Relaxed structures from a DFT study of the aqueous equilibrium [SbF(OH)5]⁻ + HF ⇌ [SbF2(OH)4]⁻ + H2O

They can include metastable forms and fragments. Learned potentials proposed many of the starting structures.

A dissolved species (2 F, 4 H, 4 O and 1 Sb atoms, charge -1, singlet), relaxed in B3LYP-D4 in a continuum of water:
11
pbc="F F F"
Sb -0.222 0.185 -0.256
F 0.19 1.907 -1.16
F -1.679 -0.027 -1.583
O -0.729 -1.52 0.653
O -1.589 1.138 0.833
O 1.304 0.623 0.96
O 0.907 -0.744 -1.617
H -0.25 -2.262 0.247
H 1.4 -0.079 1.626
H 1.831 -0.75 -1.316
H -1.163 1.529 1.614

A dissolved species (2 F, 4 H, 4 O and 1 Sb atoms, charge -1, singlet), relaxed in B3LYP-D4 in a continuum of water:
11
pbc="F F F"
Sb -0.362 0.107 -0.084
F -2.059 -0.827 0.366
F -1.448 1.225 -1.307
O -0.809 1.48 1.287
O -0.221 -1.3 -1.493
O 0.641 -0.938 1.291
O 1.216 1.118 -0.784
H -0.479 1.2 2.157
H 0.565 -1.122 -2.038
H 0.941 -1.781 0.911
H 2.016 0.838 -0.307

A dissolved species (2 F, 4 H, 4 O and 1 Sb atoms, charge -1, singlet), relaxed in B3LYP-D4 in a continuum of water:
11
pbc="F F F"
Sb -0.129 -0.003 -0.103
F 1.756 0.546 0.262
F -1.998 -0.623 -0.306
O 0.268 -1.848 0.561
O -0.55 1.763 -0.923
O -0.677 0.639 1.71
O 0.315 -0.519 -1.974
H 1.2 -1.907 0.832
H -0.85 2.375 -0.231
H 0.087 1.03 2.165
H 0.579 -1.453 -1.993

A dissolved species with 12 outer waters (2 F, 28 H, 16 O and 1 Sb atoms, charge -1, singlet), relaxed in B3LYP-D4 in a continuum of water:
47
pbc="F F F"
Sb -1.208 0.319 0.902
F -1.961 -1.531 0.685
F -3.09 0.898 1.182
O -1.195 -0.005 2.858
O -1.52 0.434 -1.049
O 0.649 -0.43 0.747
O -0.608 2.209 1.021
H -0.507 -0.661 3.138
H -1.348 1.332 -1.446
H 1.084 -0.215 -0.116
H -0.164 2.391 1.89
O -0.204 -1.347 -2.572
H -0.736 -0.701 -2.033
H -0.299 -2.192 -2.073
O 1.933 0.031 -1.65
H 2.783 -0.432 -1.695
H 1.275 -0.542 -2.122
O 2.231 0.403 2.793
H 3.165 0.434 2.536
H 1.731 0.139 1.977
O 1.162 -3.024 1.275
H 2.111 -3.172 1.144
H 1.011 -2.07 1.041
O 1.354 2.692 -0.873
H 1.641 1.799 -1.154
H 0.716 2.519 -0.139
O -0.694 -3.462 -0.819
H -1.294 -2.851 -0.344
H 0.065 -3.518 -0.2
O -0.998 -0.83 -5.107
H -0.391 -1.262 -5.726
H -0.701 -1.121 -4.206
O -0.997 2.737 -2.366
H -0.097 2.847 -1.983
H -0.855 2.438 -3.296
O -0.676 1.892 -4.986
H -0.76 0.908 -5.062
H 0.221 2.09 -5.295
O 0.805 2.684 3.332
H 1.425 1.926 3.199
H 1.349 3.478 3.224
O 0.747 -1.753 3.817
H 0.88 -2.371 3.067
H 1.435 -1.071 3.668
O -3.528 -0.674 4.131
H -3.248 -0.93 5.022
H -2.688 -0.436 3.666
